Relaxed surfaces of KMgSb (P4/nmm)

Miller indices refer to the conventional cell with roughly a = 4.8 Å, c = 8.2 Å. A slab's termination, or an adsorbate's site, needn't be the most stable one. Unless it was free, the lattice is the bulk crystal's, which may come from another functional.

A (001) slab (4 K, 4 Mg and 4 Sb atoms), relaxed in PBEsol:
12
Lattice="4.7824 0 0 0 4.7824 0 0 0 29.4984" pbc="T T F"
K 1.196 1.196 7.837
Sb 3.587 3.587 8.99
Mg 3.587 1.196 10.658
Mg 1.196 3.587 10.658
Sb 1.196 1.196 12.314
K 3.587 3.587 13.531
K 1.196 1.196 15.968
Sb 3.587 3.587 17.185
Mg 3.587 1.196 18.84
Mg 1.196 3.587 18.84
Sb 1.196 1.196 20.509
K 3.587 3.587 21.661

A (101) slab (8 K, 8 Mg and 8 Sb atoms), relaxed in PBEsol:
24
Lattice="4.7824 0 0 0 9.4844 0 0 0 31.2462" pbc="T T F"
K 1.196 1.851 7.934
Mg 1.196 7.613 8.651
Sb 3.587 9.057 9.086
Sb 1.196 4.976 9.617
Mg 3.587 6.392 10.423
K 3.587 2.755 11.11
K 1.196 8.943 11.964
Mg 1.196 5.262 12.515
Sb 3.587 6.691 13.356
Sb 1.196 2.625 13.758
Mg 3.587 4.064 14.589
K 3.587 0.371 15.222
K 1.196 6.54 16.025
Mg 1.196 2.848 16.657
Sb 3.587 4.287 17.489
Sb 1.196 0.221 17.891
Mg 3.587 1.649 18.732
K 3.587 7.453 19.283
K 1.196 4.156 20.136
Mg 1.196 0.52 20.823
Sb 3.587 1.935 21.629
Sb 1.196 7.339 22.16
Mg 3.587 8.782 22.595
K 3.587 5.061 23.313

A (111) slab (10 K, 10 Mg and 10 Sb atoms), relaxed in PBEsol:
30
Lattice="6.7634 0 0 3.3817 8.861 0 0 0 29.922" pbc="T T F"
K 3.382 0.731 7.813
Sb 3.382 8.535 7.856
Mg 4.866 6.509 8.924
Mg 8.661 6.509 8.924
K 6.763 2.942 9.123
Sb 3.382 4.123 9.578
Sb 6.763 7.143 10.924
K 3.382 8.406 11.513
Mg 5.049 4.976 11.842
Mg 8.478 4.976 11.842
K 3.382 1.685 12.199
Sb 6.763 2.833 12.766
Sb 3.382 5.89 14.064
K 6.763 6.98 14.49
Mg 1.697 3.699 14.961
Mg 5.067 3.699 14.961
K 6.763 0.418 15.432
Sb 3.382 1.508 15.858
Sb 6.763 4.565 17.156
K 3.382 5.713 17.723
Mg 1.715 2.422 18.08
Mg 5.049 2.422 18.08
K 6.763 7.853 18.409
Sb 6.763 0.255 18.998
Sb 3.382 3.275 20.344
K 6.763 4.455 20.799
Mg 1.898 0.888 20.998
Mg 4.866 0.888 20.998
K 3.382 6.666 22.109
Sb 6.763 7.723 22.066

A (100) slab (6 K, 6 Mg and 6 Sb atoms), relaxed in PBEsol:
18
Lattice="4.7824 0 0 0 8.1903 0 0 0 27.516" pbc="T T F"
K 1.196 5.364 7.738
Sb 1.196 1.822 7.83
Mg 3.587 0.479 8.013
Sb 3.587 6.619 10.063
Mg 1.196 0.145 10.155
K 3.587 3.04 10.309
Mg 3.587 0.035 12.542
K 1.196 5.371 12.5
Sb 1.196 1.683 12.646
Sb 3.587 6.507 14.87
K 3.587 2.819 15.016
Mg 1.196 8.156 14.974
K 1.196 5.15 17.207
Mg 3.587 8.045 17.361
Sb 1.196 1.571 17.453
Mg 1.196 7.711 19.503
Sb 3.587 6.368 19.686
K 3.587 2.827 19.778

A (223) slab (24 K, 24 Mg and 24 Sb atoms), relaxed in PBEsol:
72
Lattice="6.7634 0 0 3.3817 19.2678 0 0 0 32.4997" pbc="T T F"
Sb 3.382 18.153 7.856
K 6.763 19.18 8.008
K 6.763 12.58 8.22
Mg 4.856 15.984 8.604
Mg 8.671 15.984 8.604
Sb 3.382 13.525 8.831
Sb 3.382 7.448 9.278
K 6.763 1.802 9.718
K 6.763 8.386 9.671
Mg 1.903 5.285 10.048
Mg 4.86 5.285 10.048
Sb 3.382 2.844 10.35
Sb 6.763 16.226 10.675
K 3.382 10.558 10.925
Mg 5.038 13.937 11.2
Mg 8.488 13.937 11.2
K 3.382 17.366 11.472
Sb 6.763 11.635 11.681
Sb 6.763 5.632 12.121
K 3.382 0.052 12.551
Mg 1.717 3.355 12.714
Mg 5.046 3.355 12.714
K 3.382 6.809 12.888
Sb 6.763 1.104 13.291
Sb 3.382 14.469 13.537
K 6.763 8.836 13.903
Mg 5.072 12.153 14.021
Mg 8.455 12.153 14.021
K 6.763 15.484 14.18
Sb 3.382 9.874 14.596
Sb 3.382 3.918 15.042
K 3.382 17.56 15.514
Mg 1.694 1.609 15.6
Mg 5.069 1.609 15.6
K 6.763 4.92 15.627
Sb 6.763 18.582 16.147
Sb 6.763 12.673 16.353
K 3.382 7.067 16.873
Mg 5.076 10.378 16.9
Mg 8.451 10.378 16.9
K 3.382 13.694 16.986
Sb 6.763 8.068 17.457
Sb 6.763 2.112 17.904
K 6.763 15.77 18.319
Mg 5.072 19.101 18.478
Mg 8.455 19.101 18.478
K 3.382 3.151 18.597
Sb 3.382 16.786 18.963
Sb 3.382 10.883 19.209
K 6.763 5.177 19.612
Mg 1.664 8.632 19.785
Mg 5.099 8.632 19.785
K 6.763 11.935 19.949
Sb 3.382 6.355 20.379
Sb 3.382 0.351 20.819
K 3.382 13.888 21.027
Mg 5.038 17.317 21.299
Mg 8.488 17.317 21.299
K 6.763 1.429 21.574
Sb 6.763 15.028 21.824
Sb 6.763 9.143 22.15
Mg 1.478 6.701 22.452
Mg 5.285 6.701 22.452
K 3.382 3.601 22.829
K 3.382 10.185 22.782
Sb 6.763 4.539 23.221
Sb 3.382 17.729 23.669
Mg 4.856 15.27 23.896
Mg 8.671 15.27 23.896
K 6.763 18.675 24.28
K 6.763 12.075 24.491
Sb 3.382 13.101 24.644

A (221) slab (14 K, 14 Mg and 14 Sb atoms), relaxed in PBEsol:
42
Lattice="6.7634 0 0 3.3817 16.7261 0 0 0 27.1514" pbc="T T F"
K 6.8 10.413 7.98
Sb 3.394 9.348 8.162
Mg 8.505 15.963 8.182
K 3.488 12.773 8.83
Sb 6.844 14.041 9.038
Mg 1.902 7.599 9.637
Mg 4.874 7.591 9.625
Sb 6.688 0.71 9.787
K 3.278 1.864 9.956
K 6.738 4.212 10.471
Sb 3.384 5.376 10.719
Mg 5.076 15.413 10.929
Mg 8.449 15.371 11.14
Sb 6.759 8.582 11.486
K 3.38 9.934 11.799
K 6.799 12.207 12.045
Sb 3.431 13.431 12.377
Mg 1.703 6.611 12.8
Mg 5.054 6.614 12.795
Sb 6.719 16.675 13.067
K 6.733 1.129 13.33
K 3.412 3.474 13.822
Sb 6.808 4.653 14.084
Mg 5.061 14.717 14.351
Mg 8.472 14.714 14.356
Sb 3.332 7.898 14.774
K 6.728 9.121 15.107
K 3.384 11.395 15.353
Sb 6.768 12.747 15.666
Mg 5.078 5.958 16.012
Mg 1.687 5.916 16.223
Sb 3.379 15.953 16.433
K 3.407 0.391 16.68
K 6.867 2.738 17.196
Sb 3.457 3.892 17.365
Mg 4.861 13.73 17.514
Mg 8.653 13.738 17.526
Sb 6.683 7.288 18.113
K 3.276 8.556 18.322
Mg 5.022 5.366 18.97
Sb 3.37 11.981 18.989
K 6.727 10.916 19.171
